Relaxed point defects in In2SnBr6 (R3)

Each is one defect in a periodic cell, named by the atoms that it adds and removes. Nearby atoms may have rearranged, and its site needn't be the most stable one. Unless it was free, the lattice is the bulk crystal's, which may come from another functional.

Se in place of one Br atom (Br35In12SeSn6, charge -1), loosely relaxed in r2SCAN+rVV10:
54
Lattice="11.161 2.1479 6.087 7.4407 -8.5918 -6.087 -3.7203 10.7397 -6.087" pbc="T T T"
In 3.609 2.562 -11.654
Br 4.519 -0.062 -8.27
Br 5.289 3.713 -8.297
Br 0.586 6.383 -8.291
Br 8.955 2.727 -8.158
In 7.403 -4.455 -6.985
In 3.829 2.041 -6.898
In 0.002 8.544 -6.917
In 11.149 2.234 -6.797
In 7.36 4.387 -5.86
In 10.896 -2.283 -5.819
In 0.036 4.288 -5.814
In 4.119 -2.55 -5.719
Se 5.798 -5.561 -5.278
Br 9.525 -5.11 -5.219
Br 7.276 -2.14 -5.236
Br 2.059 7.87 -5.187
Br 2.342 0.523 -5.148
Br 9.661 0.733 -5.053
Br 5.84 1.532 -5.092
Br 3.279 4.085 -5.144
Br -1.504 7.102 -5.133
Br 5.828 7.254 -5.081
Br 13.184 1.665 -5.003
Br 10.587 4.226 -4.972
Sn 7.342 -4.377 -3.448
Sn 3.717 2.035 -3.216
Sn 0.065 8.498 -3.236
Sn 11.168 2.129 -3.106
Sn 7.352 8.675 -3.123
Br 16.482 -1.605 -2.421
Br 0.673 2.038 -2.345
Br 1.546 5.71 -2.306
Br 11.701 -4.166 -2.182
Br 5.292 -0.628 -2.234
Br 12.787 4.733 -2.176
Br 9.031 -1.394 -2.101
Br 8.006 2.188 -2.107
Br 5.193 4.826 -2.149
Br 8.921 5.965 -2.067
Br 4.315 8.68 -2.113
Br 12.8 -0.448 -2.008
In 7.345 4.323 -0.751
In 11.139 -2.029 -0.742
In 7.418 -0.023 0.269
Br 13.078 -2.742 1.049
Br 3.337 -0.174 0.991
Br 9.373 3.78 1.04
Br 6.759 6.377 0.997
Br 10.626 -0.005 1.094
Br 5.879 2.859 1.054
Sn 7.367 4.426 2.948
Br 12.689 0.506 3.968
Br 8.961 1.745 4.069

Se in place of one Br atom (Br35In12SeSn6, atomic moments summing to 0.7 μB), loosely relaxed in r2SCAN+rVV10:
54
Lattice="11.161 2.1479 6.087 7.4407 -8.5918 -6.087 -3.7203 10.7397 -6.087" pbc="T T T"
Br 5.426 3.589 -8.292
Br 0.562 6.461 -8.324
Br 4.403 -0.118 -8.168
Br 9.024 2.719 -8.189
In 7.336 -4.491 -6.865
In 3.833 2.078 -6.876
In -0.055 8.543 -6.872
In 11.19 2.252 -6.803
In 7.369 -8.326 -6.083
In 11.013 -2.256 -5.931
In 0.129 4.318 -5.827
In 7.398 4.408 -5.814
In 3.766 -2.239 -5.715
Se 6.036 -6.068 -5.179
Br 9.559 -5.06 -5.201
Br 3.409 4.175 -5.168
Br 2.285 0.696 -5.101
Br 5.849 1.483 -5.076
Br -1.53 7.032 -5.072
Br 5.8 7.271 -5.143
Br 1.959 7.977 -5.092
Br -0.674 10.554 -5.083
Br 6.969 -2.442 -5.048
Br 9.824 0.718 -4.999
Br 13.336 1.916 -5.044
Br 10.586 4.253 -5.012
Sn 7.51 -4.689 -3.3
Sn 14.707 -4.159 -3.174
Sn 3.847 2.145 -3.201
Sn -0.066 8.492 -3.165
Sn 7.389 8.573 -3.228
Sn 11.222 2.259 -3.087
Br 0.715 2.035 -2.257
Br 11.651 -4.203 -2.232
Br 8.939 -1.468 -2.154
Br 5.31 4.878 -2.232
Br 1.388 5.74 -2.248
Br 16.313 -1.707 -2.146
Br 5.184 -0.529 -2.135
Br 12.719 -0.43 -2.14
Br 8.137 2.204 -2.117
Br 12.828 4.852 -2.143
Br 9.017 5.981 -2.073
Br 4.412 8.706 -2.098
In 11.098 -2.035 -0.849
In 7.428 4.348 -0.772
In 7.466 0 0.252
Br 13.094 -2.798 0.909
Br 5.872 2.872 0.938
Br 10.702 -0.034 1.015
Br 6.792 6.412 0.98
Br 9.378 3.835 1.078
Br 9.01 1.786 4.035
Br 12.568 0.512 4.057
